Relaxed point defects in Ag3Ni14Cu10 (P-3m1)

Each is one defect in a periodic cell, named by the atoms that it adds and removes. Nearby atoms may have rearranged, and its site needn't be the most stable one. Unless it was free, the lattice is the bulk crystal's, which may come from another functional.

One Cu vacancy (Ag12Cu39Ni56, net moment 29.5 μB), relaxed in r2SCAN:
107
Lattice="-9.8749 0 0 4.9374 -8.5519 0 0 0 14.9326" pbc="T T T"
Ag -2.464 -4.274 0.003
Ag -4.929 -0.005 0.012
Ag 0.001 -0.005 0.003
Ag -4.936 -5.702 0.073
Ag 0.001 -5.703 0.091
Ag -7.404 -1.425 0.091
Ag -2.465 -1.427 0.102
Ni -4.954 -7.111 2.321
Ni -0.038 -7.119 2.342
Ni -6.184 -4.981 2.323
Ni -3.724 -4.982 2.321
Ni -1.264 -4.99 2.34
Ni 1.222 -4.977 2.327
Ni -2.484 -2.854 2.343
Ni -7.422 -2.846 2.327
Ni -8.654 -0.686 2.34
Ni -6.197 -0.684 2.342
Ni -3.721 -0.702 2.343
Ni -1.239 -0.698 2.343
Ni 2.444 -7.115 2.43
Ni -4.959 -2.835 2.43
Ni -0.016 -2.842 2.417
Ni -2.559 -7.074 2.528
Cu -4.908 -8.497 4.384
Cu -2.485 -8.525 4.421
Cu -0.006 -8.548 4.397
Cu 2.476 -8.548 4.402
Cu -6.128 -6.409 4.381
Cu -1.266 -6.413 4.421
Cu 1.227 -6.409 4.399
Cu -7.403 -4.278 4.379
Cu -4.92 -4.316 4.381
Cu -2.502 -4.329 4.384
Cu -0.014 -4.28 4.39
Cu -8.644 -2.124 4.39
Cu -6.18 -2.134 4.399
Cu -3.703 -2.146 4.402
Cu -1.242 -2.134 4.398
Cu -4.909 -5.718 6.404
Cu 0.005 -5.704 6.441
Cu -7.401 -1.428 6.441
Cu -2.466 -1.427 6.446
Ni -3.694 -7.831 6.467
Ni -1.235 -7.839 6.474
Ni 1.239 -7.842 6.471
Ni 3.718 -7.836 6.457
Ni -2.471 -5.713 6.467
Ni 2.486 -5.708 6.454
Ni -6.158 -3.575 6.454
Ni -3.699 -3.578 6.457
Ni -1.237 -3.57 6.457
Ni 1.24 -3.566 6.456
Ni -4.933 -1.428 6.471
Ni 0.004 -1.42 6.457
Ni -4.931 -7.126 8.456
Cu -2.462 -7.13 8.498
Ni 0.006 -7.13 8.47
Cu 2.475 -7.13 8.485
Ni -6.161 -4.995 8.45
Ni -3.7 -4.994 8.456
Ni -1.232 -4.994 8.459
Ni 1.243 -4.993 8.455
Ni -7.398 -2.856 8.455
Cu -4.931 -2.855 8.485
Ni -2.465 -2.855 8.463
Cu 0.005 -2.853 8.478
Ni -8.635 -0.712 8.459
Ni -6.166 -0.716 8.47
Ni -3.698 -0.715 8.469
Ni -1.229 -0.714 8.463
Cu -2.463 -8.551 10.547
Cu -3.694 -6.419 10.54
Cu -1.232 -6.419 10.547
Cu 1.243 -6.418 10.535
Cu 3.706 -6.419 10.53
Cu -7.399 -4.28 10.534
Cu -4.932 -4.276 10.53
Cu -2.465 -4.283 10.546
Cu 0.005 -4.277 10.527
Cu -6.163 -2.144 10.535
Cu -3.7 -2.143 10.54
Cu -1.226 -2.143 10.534
Cu 1.237 -2.142 10.527
Cu -9.867 0 10.546
Cu -2.463 0 10.54
Cu -4.934 -0.002 10.553
Ni -4.933 -5.704 12.502
Ni 0.007 -5.703 12.511
Ni -7.401 -1.431 12.511
Ni -2.462 -1.429 12.517
Ni -3.697 -7.842 12.623
Ni -1.229 -7.842 12.628
Ni 1.235 -7.844 12.607
Ni 3.713 -7.843 12.604
Ni -2.464 -5.705 12.623
Ni 2.475 -5.7 12.6
Ni -6.17 -3.57 12.6
Ni -3.695 -3.57 12.604
Ni -1.233 -3.57 12.6
Ni 1.243 -3.569 12.591
Ni -4.933 -1.424 12.607
Ni 0.007 -1.423 12.6
Ag 2.473 -7.127 14.848
Ag -4.935 -2.854 14.848
Ag 0.007 -2.854 14.838
Ag -2.46 -7.131 14.918
Ag 2.469 -4.276 14.928
